Relaxed structures from a DFT study of these cases:
- Al on In's site near the interface of amorphous Al2O3 on amorphous In3GaZn2O8
- Al on In's site with added H near the interface of amorphous Al2O3 on amorphous In3GaZn2O8

They can include metastable forms and reference structures, such as a clean host or a free molecule. Learned potentials proposed many of the starting structures, and made any amorphous part.

A periodic cell (Al53Ga10HIn29O158Zn20, charge +1), relaxed in r2SCAN:
271
Lattice="11 0 0 0 11 0 0 0 26.1985" pbc="T T T"
O 0.382 10.063 0.21
O 7.582 9.457 0.259
In 8.28 3.529 0.412
Zn 6.953 0.246 0.665
In 2.586 3.758 0.654
O 5.587 7.18 0.662
Zn 3.619 0.35 0.758
O 9.248 5.199 1.046
In 9.461 9.096 1.038
Ga 5.765 5.284 1.07
In 3.514 7.476 1.123
O 6.018 3.198 1.176
O 1.357 7.734 1.176
O 3.88 5.242 1.433
In 0.122 6.035 1.429
Zn 0.055 2.44 1.659
O 9.177 2.283 1.793
O 3.315 9.702 1.773
O 3.344 2.041 1.927
Zn 1.372 9.711 1.961
O 5.961 0.108 2.34
O 1.058 4.006 2.292
O 9.481 7.522 2.431
O 9.027 10.547 2.503
O 0.936 0.819 2.595
Zn 8.487 5.752 2.748
In 5.384 2.078 2.792
O 6.551 5.668 2.791
O 3.99 7.292 3.213
Zn 4.133 5.195 3.42
Ga 10.438 0.114 3.545
Ga 2.417 1.566 3.503
Zn 8.855 2.695 3.625
In 4.274 9.48 3.626
O 0.594 6.538 3.675
O 0.32 9.449 3.668
In 7.416 10.645 3.875
O 7.15 1.831 4.119
O 4.771 3.537 4.142
O 9.428 4.493 4.063
Ga 10.209 7.771 4.151
O 3.698 0.447 4.318
In 0.652 4.459 4.337
Zn 2.355 7.128 4.349
O 6.154 9.044 4.349
In 6.403 6.948 4.579
O 10.071 1.484 4.67
O 2.695 5.281 4.843
O 1.776 2.59 4.896
O 8.529 7.174 5.014
O 2.989 8.743 5.275
Zn 1.2 9.476 5.429
O 8.793 10.159 5.483
In 6.281 3.069 5.594
O 6.857 5.092 5.715
O 10.806 8.152 5.946
In 8.964 5.047 6.084
H 6.449 10.233 6.06
Zn 4.308 0.488 6.182
In 3.092 3.891 6.255
O 0.119 4.871 6.347
O 5.204 7.021 6.329
O 6.374 0.154 6.363
In 9.018 1.006 6.481
Zn 1.068 1.578 6.478
O 4.558 2.384 6.572
O 8.069 2.943 6.736
In 8.8 8.47 6.881
O 1.323 10.666 6.889
Zn 0.362 6.617 7.101
In 3.923 8.33 7.206
Zn 5.836 5.538 7.362
O 10.536 1.836 7.57
O 2.096 2.762 7.717
O 9.309 6.478 7.664
O 4.429 10.342 7.763
O 1.795 7.791 7.876
O 7.094 8.979 8.025
O 4.156 4.695 8.064
Ga 0.934 9.497 8.23
Al 6.419 10.793 8.264
O 8.172 0.452 8.37
In 3.994 2.498 8.685
O 5.914 1.567 8.834
In 7.712 2.753 8.843
O 10.161 9.19 8.769
O 6.802 4.796 8.912
In 0.352 2.982 9.086
Zn 8.62 5.582 9.262
O 4.362 8.056 9.308
O 9.419 3.831 9.646
Zn 2.267 7.509 9.828
In 6.552 8.221 9.948
O 1.786 9.657 9.869
In 3.926 10.144 9.921
O 3.197 1.105 10.032
In 9.243 0.055 10.095
In 4.808 5.176 10.075
O 6.084 10.297 10.085
Ga 10.147 8.055 10.323
O 10.799 1.345 10.4
O 1.835 3.709 10.351
O 8.482 7.217 10.369
O 0.507 6.885 10.569
Zn 1.429 0.419 10.702
O 4.656 3.202 10.665
O 7.93 1.671 10.819
Zn 5.953 1.57 10.903
O 3.195 6.299 11.048
O 6.01 6.493 11.139
Ga 3 2.696 11.528
O 9.838 9.522 11.484
In 9.23 2.915 11.832
In 1.434 5.275 11.81
O 3.728 9.555 12.014
Zn 7.874 6.368 12.11
O 2.075 1.268 12.33
In 4.485 7.487 12.28
O 10.836 3.994 12.382
O 7.945 4.511 12.545
O 6.253 8.62 12.591
O 5.281 1.241 12.676
O 2.926 4.05 12.794
Zn 5.474 10.363 12.857
O 9.993 1.396 13.286
Ga 9.907 8.973 13.269
O 8.686 7.569 13.445
Ga 0.809 1.435 13.607
In 2.434 9.484 13.643
O 0.612 8.38 13.683
O 0.916 5.66 13.97
O 3.401 7.552 13.984
Al 10.945 4.228 14.11
Ga 5.87 2.084 14.181
O 5.671 3.925 14.208
Al 7.528 4.225 14.243
Zn 3.821 4.482 14.346
O 7.685 2.419 14.434
In 7.123 8.493 14.543
O 1.283 10.952 14.586
O 0.922 2.896 14.71
O 6.33 10.433 14.668
O 9.394 9.922 14.793
Al 0.745 7.088 14.902
O 9.426 4.514 14.964
In 9.119 1.08 15.199
O 7.27 5.722 15.311
O 3.053 9.4 15.708
O 10.2 7.256 15.81
Al 3.63 7.648 15.836
O 5.231 1.582 15.9
O 4.038 5.778 15.876
Al 8.963 5.973 15.916
O 5.61 7.695 15.914
O 1.907 6.895 16.186
Al 6.127 0.071 16.277
O 2.999 3.537 16.258
Al 9.759 8.959 16.281
Al 1.809 10.536 16.274
Al 5.761 5.863 16.36
Al 1.214 2.657 16.468
O 8.073 8.466 16.597
O 10.375 2.075 16.663
Al 2.366 5.208 16.676
O 7.811 0.406 16.777
O 2.042 1.163 16.876
Al 4.532 2.882 16.934
O 0.27 9.726 16.933
O 0.638 4.322 17.029
O 5.732 4.192 17.19
Al 9.768 3.583 17.395
O 5.484 9.86 17.385
O 8.878 5.165 17.492
Al 6.531 8.29 17.469
O 8.029 2.895 17.824
O 3.84 7.769 17.848
O 6.608 6.425 17.943
Al 7.255 4.473 18.094
O 2.578 10.279 18.21
Al 7.907 1.238 18.335
Al 4.075 9.422 18.338
O 4.204 2.055 18.439
O 2.539 5.322 18.432
Al 2.538 1.163 18.702
Al 0.817 9.638 18.671
O 1.423 2.596 18.825
Al 2.699 6.981 18.941
Al 1.098 4.394 19.071
O 6.46 0.63 19.164
O 10.184 3.513 19.183
O 1.319 8.022 19.16
O 6.811 8.575 19.231
O 10.141 9.115 19.283
O 9.318 0.907 19.362
O 0.027 5.777 19.439
Al 10.877 1.876 19.547
O 0.771 0.224 19.567
Al 7.2 6.843 19.672
O 7.486 4.777 19.854
Al 10.652 7.462 19.908
Al 5.069 1.589 19.957
Al 9.421 5.064 19.955
O 8.91 6.835 20.033
O 4.519 9.401 20.136
Al 6.37 10.034 20.277
Al 9.471 10.382 20.266
O 3.342 0.925 20.394
O 3.413 6.818 20.544
O 1.824 4.349 20.904
O 5.92 6.437 20.863
O 5.9 2.884 20.959
O 7.959 10.241 21.069
O 0.427 1.925 21.289
Al 6.128 4.685 21.309
Al 4.811 7.811 21.286
O 5.559 0.415 21.39
Al 0.941 0.211 21.459
Al 3.786 10.533 21.471
O 9.833 4.657 21.631
Al 2.931 5.533 21.642
O 0.142 7.452 21.625
O 2.075 9.855 21.558
O 10.397 10.43 21.75
O 6.146 8.828 21.978
Al 1.366 3.123 22.086
O 4.353 4.621 22.216
Al 6.495 1.735 22.29
Al 1.693 8.175 22.388
Al 0.105 5.774 22.52
O 3.613 8.274 22.593
O 8.162 2.315 22.686
Al 7.548 9.597 22.654
O 7.173 4.879 22.828
O 1.874 6.324 22.816
O 2.758 2.436 23.008
Al 8.814 4.119 22.979
O 0.633 4.058 23.344
O 3.964 10.929 23.294
Al 10.442 10.013 23.442
O 0.999 0.435 23.457
Al 4.13 3.435 23.516
O 8.965 8.912 23.486
O 7.031 0.103 23.58
O 5.582 2.427 23.687
O 9.806 5.889 23.769
Al 2.639 0.881 23.88
O 0.74 8.819 23.866
O 4.988 6.439 24.147
Al 8.53 1.505 24.245
Al 6.538 5.762 24.245
Al 4.13 7.913 24.219
Al 5.399 10.807 24.329
Al 9.236 7.383 24.416
O 9.816 0.324 24.593
O 9.332 3.373 24.61
O 5.375 9.108 24.83
O 7.546 7.107 24.86
Al 0.064 3.852 24.973
O 4.005 3.413 25.309
Al 0.523 0.619 25.369
O 2.819 8.065 25.372
O 2.346 0.66 25.566
Al 5.689 2.625 25.589
O 6.584 4.6 25.59
Al 1.029 8.406 25.62
O 7.465 1.807 25.651
O 5.183 0.782 25.81
O 10.278 7.746 25.796
Al 6.539 8.21 25.83
O 0.421 2.335 25.899
O 1.018 4.952 25.981

A periodic cell (Al53Ga10HIn29O158Zn20, charge +1), relaxed in r2SCAN:
271
Lattice="11 0 0 0 11 0 0 0 26.1985" pbc="T T T"
O 0.342 10.082 0.224
O 7.54 9.469 0.281
In 8.264 3.507 0.394
In 2.549 3.737 0.664
O 5.552 7.161 0.656
Zn 6.916 0.233 0.809
Zn 3.586 0.343 0.769
O 9.225 5.185 1.019
Ga 5.737 5.267 1.066
In 3.472 7.455 1.111
In 9.403 9.126 1.11
O 5.976 3.19 1.182
O 1.325 7.739 1.177
O 3.854 5.217 1.438
In 0.09 6.038 1.409
Zn 0.039 2.376 1.667
O 9.16 2.251 1.76
O 3.274 9.687 1.756
O 3.295 2.018 1.946
Zn 1.333 9.748 1.968
O 1.028 3.959 2.287
O 9.458 7.492 2.435
O 5.881 0.102 2.464
O 8.89 10.519 2.628
O 0.857 0.77 2.654
Zn 8.465 5.722 2.716
In 5.339 2.105 2.817
O 6.529 5.643 2.792
O 3.963 7.272 3.188
Zn 4.142 5.188 3.424
Ga 2.364 1.514 3.511
Zn 8.866 2.706 3.583
O 0.593 6.498 3.63
In 4.313 9.47 3.561
Ga 10.324 0.052 3.652
O 0.292 9.414 3.67
O 7.147 1.928 4.043
O 9.418 4.505 4.049
Ga 10.232 7.736 4.131
O 4.723 3.528 4.215
O 6.168 8.944 4.246
In 7.294 10.693 4.181
O 3.634 0.386 4.324
In 0.641 4.434 4.322
Zn 2.331 7.122 4.291
In 6.46 6.922 4.59
O 10.033 1.515 4.704
O 1.752 2.564 4.9
O 2.689 5.301 4.858
O 8.579 7.152 5.05
O 3.038 8.684 5.269
Zn 1.262 9.468 5.381
O 8.968 10.142 5.497
In 6.31 2.953 5.658
O 6.811 5.055 5.708
O 10.925 8.08 5.918
Zn 4.474 0.474 6.077
In 8.958 5.048 6.075
O 6.534 0.43 6.242
In 3.112 3.834 6.173
O 0.11 4.822 6.338
In 8.986 1.025 6.509
Zn 1.065 1.552 6.5
O 5.526 7.244 6.546
O 4.529 2.365 6.6
O 8.133 3.016 6.79
In 8.977 8.471 6.848
O 1.399 10.633 6.862
Zn 0.434 6.55 7.085
In 3.9 8.331 7.193
Zn 5.854 5.515 7.362
H 6.492 8.274 7.379
O 10.556 1.694 7.663
O 2.078 2.798 7.704
O 9.365 6.48 7.666
O 4.576 10.341 7.677
O 1.836 7.766 7.889
O 7.107 8.855 7.924
O 4.175 4.732 8.047
Al 6.405 10.898 8.091
Ga 0.968 9.487 8.201
O 8.178 0.317 8.345
In 3.979 2.535 8.674
O 10.195 9.168 8.735
O 5.946 1.631 8.807
In 7.717 2.83 8.87
O 6.825 4.834 8.951
In 0.367 2.991 9.074
Zn 8.65 5.619 9.252
O 4.41 8.097 9.319
O 9.459 3.867 9.647
Zn 2.275 7.537 9.845
O 1.818 9.669 9.84
In 3.974 10.161 9.87
O 3.225 1.095 9.992
O 6.134 10.338 9.975
In 9.283 0.093 10.051
In 4.827 5.195 10.067
In 6.57 8.297 10.137
O 1.857 3.715 10.348
Ga 10.16 8.071 10.316
O 8.476 7.257 10.368
O 10.823 1.375 10.452
O 0.511 6.901 10.579
Zn 1.465 0.435 10.685
O 4.66 3.215 10.654
O 7.955 1.696 10.775
Zn 5.972 1.566 10.863
O 3.202 6.315 11.035
O 6.014 6.475 11.197
Ga 3.022 2.726 11.537
O 9.852 9.547 11.458
In 9.271 2.901 11.82
In 1.441 5.284 11.802
O 3.725 9.571 12
Zn 7.904 6.33 12.102
O 2.106 1.286 12.323
In 4.478 7.495 12.279
O 10.862 3.993 12.38
O 7.968 4.487 12.531
O 6.268 8.688 12.485
O 5.301 1.271 12.648
O 2.939 4.078 12.797
Zn 5.431 10.395 12.858
Ga 9.907 8.995 13.247
O 10.006 1.402 13.29
O 8.67 7.595 13.406
Ga 0.826 1.448 13.595
In 2.431 9.491 13.636
O 0.606 8.39 13.675
O 0.914 5.673 13.96
O 3.408 7.562 13.98
Al 10.955 4.234 14.107
Ga 5.869 2.106 14.167
O 5.68 3.943 14.194
Al 7.543 4.225 14.232
O 7.684 2.419 14.434
Zn 3.828 4.5 14.352
In 7.119 8.5 14.514
O 1.285 10.96 14.576
O 0.927 2.901 14.71
O 6.286 10.41 14.654
O 9.381 9.928 14.775
O 9.425 4.522 14.94
Al 0.736 7.097 14.896
In 9.124 1.089 15.199
O 7.274 5.731 15.292
O 3.043 9.4 15.699
O 10.186 7.261 15.793
Al 3.625 7.652 15.839
O 5.22 1.584 15.878
O 4.035 5.785 15.879
Al 8.962 5.966 15.911
O 5.61 7.699 15.892
O 1.901 6.897 16.176
Al 6.108 0.069 16.262
O 2.994 3.544 16.259
Al 5.765 5.864 16.347
Al 9.748 8.964 16.267
Al 1.802 10.537 16.272
Al 1.209 2.661 16.472
O 8.061 8.481 16.579
O 10.37 2.079 16.662
Al 2.354 5.211 16.679
O 7.792 0.409 16.759
O 2.035 1.164 16.872
Al 4.525 2.881 16.929
O 0.257 9.729 16.925
O 0.626 4.325 17.026
O 5.733 4.189 17.174
Al 9.763 3.578 17.41
O 5.47 9.86 17.375
O 8.868 5.155 17.479
Al 6.525 8.294 17.458
O 8.023 2.886 17.828
O 3.832 7.769 17.843
O 6.603 6.428 17.929
Al 7.248 4.464 18.092
O 2.566 10.274 18.2
Al 7.894 1.226 18.329
Al 4.066 9.422 18.34
O 4.198 2.05 18.43
O 2.526 5.325 18.434
Al 2.526 1.158 18.703
Al 0.804 9.636 18.668
O 1.41 2.594 18.819
Al 2.691 6.982 18.943
Al 1.092 4.393 19.086
O 6.448 0.62 19.162
O 10.172 3.509 19.195
O 1.306 8.018 19.154
O 6.8 8.573 19.223
O 10.129 9.111 19.281
O 9.308 0.895 19.354
Al 10.867 1.869 19.549
O 0.012 5.77 19.451
O 0.767 0.222 19.567
Al 7.186 6.839 19.668
O 7.474 4.775 19.849
Al 10.64 7.459 19.913
Al 5.058 1.582 19.953
Al 9.407 5.061 19.976
O 8.896 6.833 20.032
O 4.504 9.396 20.135
Al 6.356 10.024 20.281
Al 9.454 10.373 20.268
O 3.337 0.917 20.386
O 3.4 6.811 20.547
O 1.814 4.338 20.905
O 5.904 6.432 20.858
O 5.882 2.88 20.957
O 7.943 10.235 21.074
O 0.413 1.922 21.288
Al 6.104 4.682 21.316
Al 4.793 7.803 21.292
O 5.545 0.408 21.39
Al 0.923 0.207 21.472
Al 3.774 10.529 21.479
Al 2.914 5.528 21.649
O 0.129 7.452 21.628
O 2.063 9.855 21.565
O 9.802 4.658 21.655
O 10.382 10.421 21.75
O 6.13 8.822 21.971
Al 1.349 3.119 22.094
O 4.335 4.611 22.22
Al 6.461 1.731 22.291
Al 1.675 8.174 22.401
Al 0.083 5.778 22.546
O 3.597 8.272 22.596
O 8.13 2.29 22.696
Al 7.527 9.585 22.659
O 7.151 4.867 22.833
O 1.859 6.322 22.82
O 2.742 2.428 23.007
Al 8.778 4.074 22.98
O 0.618 4.058 23.348
O 3.958 10.928 23.305
Al 10.414 10.001 23.443
O 0.983 0.435 23.452
Al 4.11 3.428 23.528
O 8.94 8.903 23.487
O 7.015 0.089 23.596
O 5.556 2.409 23.697
O 9.816 5.912 23.806
Al 2.623 0.875 23.885
O 0.712 8.816 23.877
O 4.966 6.428 24.133
Al 4.106 7.902 24.224
Al 8.461 1.441 24.253
Al 6.519 5.756 24.253
Al 9.213 7.39 24.448
Al 5.383 10.798 24.361
O 9.793 0.314 24.583
O 9.307 3.372 24.608
O 5.352 9.094 24.835
O 7.519 7.106 24.872
Al 0.035 3.856 24.976
O 3.976 3.392 25.318
Al 0.495 0.62 25.363
O 2.784 8.056 25.366
O 2.32 0.648 25.567
Al 5.66 2.599 25.608
O 6.56 4.588 25.592
Al 0.989 8.42 25.64
O 7.43 1.78 25.673
O 5.163 0.763 25.846
O 10.23 7.784 25.834
Al 6.515 8.207 25.849
O 0.405 2.334 25.895
O 0.999 4.951 25.983

A periodic cell (Al53Ga10HIn29O158Zn20, charge +1), relaxed in r2SCAN:
271
Lattice="11 0 0 0 11 0 0 0 26.1985" pbc="T T T"
O 0.346 10.075 0.224
O 7.542 9.463 0.277
In 8.261 3.511 0.399
In 2.548 3.729 0.664
O 5.549 7.157 0.657
Zn 6.932 0.233 0.803
Zn 3.592 0.334 0.77
O 9.228 5.184 1.023
Ga 5.733 5.262 1.066
In 3.47 7.445 1.117
In 9.409 9.121 1.099
O 5.973 3.183 1.181
O 1.324 7.731 1.182
O 3.851 5.208 1.438
In 0.095 6.027 1.427
O 9.172 2.244 1.742
Zn 0.05 2.372 1.668
O 3.275 9.679 1.757
O 3.295 2.013 1.944
Zn 1.334 9.738 1.971
O 1.032 3.956 2.297
O 5.881 0.089 2.45
O 9.467 7.489 2.425
O 0.868 0.762 2.65
O 8.891 10.525 2.601
Zn 8.462 5.734 2.718
In 5.334 2.094 2.812
O 6.529 5.63 2.784
O 3.972 7.258 3.19
Zn 4.125 5.166 3.424
Ga 2.367 1.511 3.513
Ga 10.318 0.053 3.638
Zn 8.873 2.72 3.557
In 4.314 9.469 3.556
O 0.594 6.502 3.656
O 0.278 9.411 3.662
O 7.162 1.924 4.005
O 9.434 4.509 4.038
Ga 10.222 7.735 4.128
O 4.725 3.515 4.221
In 7.292 10.688 4.15
O 3.661 0.402 4.317
In 0.645 4.423 4.337
Zn 2.35 7.108 4.311
O 6.154 8.948 4.29
In 6.404 6.896 4.575
O 10.067 1.542 4.668
O 2.668 5.271 4.849
O 1.771 2.552 4.915
O 8.543 7.15 5.016
O 3.018 8.713 5.236
Zn 1.232 9.457 5.375
O 8.973 10.177 5.455
In 6.341 2.929 5.633
O 6.849 5.012 5.693
O 10.864 8.105 5.93
Zn 4.471 0.481 6.079
In 8.958 5.044 6.061
O 6.53 0.448 6.195
In 3.142 3.83 6.18
O 0.099 4.817 6.358
O 5.248 6.979 6.357
In 9.056 1.046 6.468
Zn 1.129 1.519 6.51
O 4.569 2.363 6.617
O 8.165 2.99 6.78
In 8.861 8.464 6.794
O 1.467 10.611 6.856
Zn 0.396 6.569 7.073
In 3.961 8.342 7.12
Zn 5.845 5.444 7.33
O 10.618 1.597 7.693
O 2.103 2.778 7.711
O 9.325 6.482 7.653
O 4.62 10.348 7.706
O 1.827 7.765 7.86
O 7.141 9.004 7.877
Al 6.483 10.827 7.957
O 4.168 4.67 8.077
Ga 0.977 9.475 8.183
O 8.182 0.456 8.334
In 4.006 2.491 8.683
In 7.707 2.726 8.846
O 10.202 9.216 8.75
O 5.922 1.521 8.911
O 6.823 4.792 8.93
In 0.39 2.973 9.067
Zn 8.689 5.529 9.228
O 4.416 8.093 9.23
O 9.447 3.778 9.63
In 6.592 8.018 9.639
Zn 2.251 7.517 9.796
O 1.828 9.657 9.83
In 9.4 0.072 9.947
In 3.966 10.15 9.857
O 3.232 1.081 10.009
In 4.778 5.213 10.049
O 6.197 10.106 10.057
O 1.85 3.748 10.346
O 8.498 7.189 10.313
Ga 10.144 8.065 10.3
O 10.859 1.381 10.478
O 0.498 6.893 10.553
Zn 1.491 0.413 10.713
O 4.627 3.253 10.69
O 7.942 1.617 10.824
H 6.678 10.527 10.78
Zn 5.984 1.861 11
O 3.199 6.357 11.024
O 6.015 6.54 11.087
O 9.841 9.537 11.444
Ga 2.97 2.764 11.554
In 9.262 2.876 11.821
In 1.42 5.322 11.805
O 3.724 9.605 11.983
Zn 7.871 6.375 12.079
In 4.51 7.544 12.248
O 2.104 1.309 12.338
O 10.85 3.989 12.362
O 7.934 4.499 12.498
O 5.323 1.261 12.696
O 6.212 8.675 12.684
O 2.922 4.125 12.799
Zn 5.372 10.386 12.999
Ga 9.888 8.993 13.237
O 10.003 1.403 13.308
O 8.669 7.589 13.404
Ga 0.82 1.449 13.611
In 2.419 9.471 13.63
O 0.592 8.395 13.67
O 0.884 5.686 13.941
O 3.41 7.563 13.957
Al 10.941 4.236 14.089
Ga 5.882 2.093 14.229
O 5.675 3.932 14.187
Al 7.536 4.241 14.213
Zn 3.836 4.519 14.349
O 7.693 2.438 14.449
In 7.13 8.519 14.567
O 1.296 10.96 14.576
O 0.924 2.916 14.71
O 6.324 10.476 14.721
O 9.375 9.924 14.779
O 9.411 4.54 14.908
Al 0.72 7.101 14.891
In 9.113 1.087 15.213
O 7.261 5.737 15.294
O 3.048 9.403 15.694
O 10.177 7.266 15.798
Al 3.626 7.655 15.827
O 5.228 1.603 15.936
O 4.035 5.792 15.877
Al 8.955 5.966 15.898
O 5.603 7.709 15.928
O 1.896 6.899 16.16
Al 6.122 0.095 16.333
O 2.988 3.553 16.268
Al 9.749 8.97 16.276
Al 1.81 10.541 16.275
Al 5.762 5.878 16.361
Al 1.205 2.67 16.473
O 8.062 8.493 16.606
O 10.367 2.09 16.663
Al 2.349 5.219 16.681
O 7.815 0.417 16.803
O 2.031 1.171 16.875
O 0.26 9.734 16.927
Al 4.515 2.905 16.959
O 0.622 4.332 17.032
O 5.727 4.206 17.191
Al 9.762 3.584 17.422
O 5.469 9.864 17.408
O 8.868 5.159 17.468
Al 6.522 8.298 17.482
O 8.022 2.899 17.847
O 6.611 6.432 17.945
O 3.819 7.771 17.851
Al 7.25 4.48 18.099
O 2.565 10.281 18.199
Al 7.901 1.246 18.363
O 2.522 5.331 18.436
Al 4.058 9.419 18.353
O 4.186 2.069 18.455
Al 2.52 1.163 18.712
Al 0.802 9.643 18.672
O 1.408 2.601 18.828
Al 2.687 6.985 18.954
Al 1.09 4.399 19.091
O 6.444 0.633 19.168
O 10.174 3.517 19.204
O 1.305 8.026 19.162
O 6.8 8.575 19.243
O 10.128 9.119 19.286
O 9.312 0.909 19.382
O 0.012 5.777 19.454
O 0.77 0.229 19.572
Al 10.87 1.877 19.564
Al 7.189 6.841 19.685
O 7.479 4.783 19.858
Al 10.641 7.466 19.92
Al 5.052 1.588 19.968
Al 9.41 5.067 19.987
O 8.899 6.839 20.046
O 4.5 9.395 20.146
Al 6.352 10.028 20.291
Al 9.454 10.377 20.279
O 3.333 0.915 20.397
O 3.399 6.812 20.555
O 1.813 4.344 20.912
O 5.904 6.432 20.869
O 5.887 2.881 20.968
O 7.942 10.241 21.08
O 0.416 1.925 21.299
Al 6.107 4.682 21.325
Al 4.793 7.804 21.3
O 5.544 0.41 21.395
Al 0.926 0.21 21.481
Al 3.772 10.527 21.487
O 0.13 7.453 21.636
O 2.061 9.853 21.569
O 9.811 4.657 21.66
Al 2.915 5.53 21.657
O 10.384 10.422 21.758
O 6.13 8.825 21.978
Al 1.352 3.122 22.102
O 4.336 4.61 22.224
Al 6.469 1.727 22.302
Al 1.677 8.175 22.407
Al 0.087 5.778 22.552
O 3.597 8.274 22.603
O 8.137 2.295 22.701
Al 7.527 9.589 22.665
O 7.155 4.869 22.839
O 1.861 6.324 22.828
O 2.745 2.429 23.011
Al 8.785 4.085 22.99
O 3.959 10.927 23.309
O 0.622 4.061 23.357
Al 10.414 9.999 23.45
O 0.988 0.437 23.456
Al 4.114 3.428 23.532
O 8.941 8.902 23.49
O 7.013 0.092 23.596
O 5.56 2.41 23.702
O 9.806 5.903 23.804
Al 2.628 0.877 23.89
O 0.715 8.817 23.881
O 4.964 6.425 24.134
Al 4.105 7.899 24.23
Al 8.48 1.46 24.26
Al 6.517 5.755 24.257
Al 9.21 7.386 24.448
Al 5.385 10.794 24.363
O 9.798 0.315 24.588
O 9.313 3.365 24.614
O 5.351 9.091 24.839
O 7.517 7.105 24.873
Al 0.041 3.853 24.984
O 3.978 3.389 25.32
Al 0.503 0.614 25.367
O 2.784 8.049 25.371
O 2.326 0.641 25.571
Al 5.66 2.592 25.61
O 6.561 4.588 25.596
Al 0.99 8.412 25.643
O 7.433 1.781 25.673
O 5.166 0.76 25.846
O 10.232 7.779 25.828
O 0.42 2.331 25.897
Al 6.512 8.204 25.852
O 1 4.95 25.992
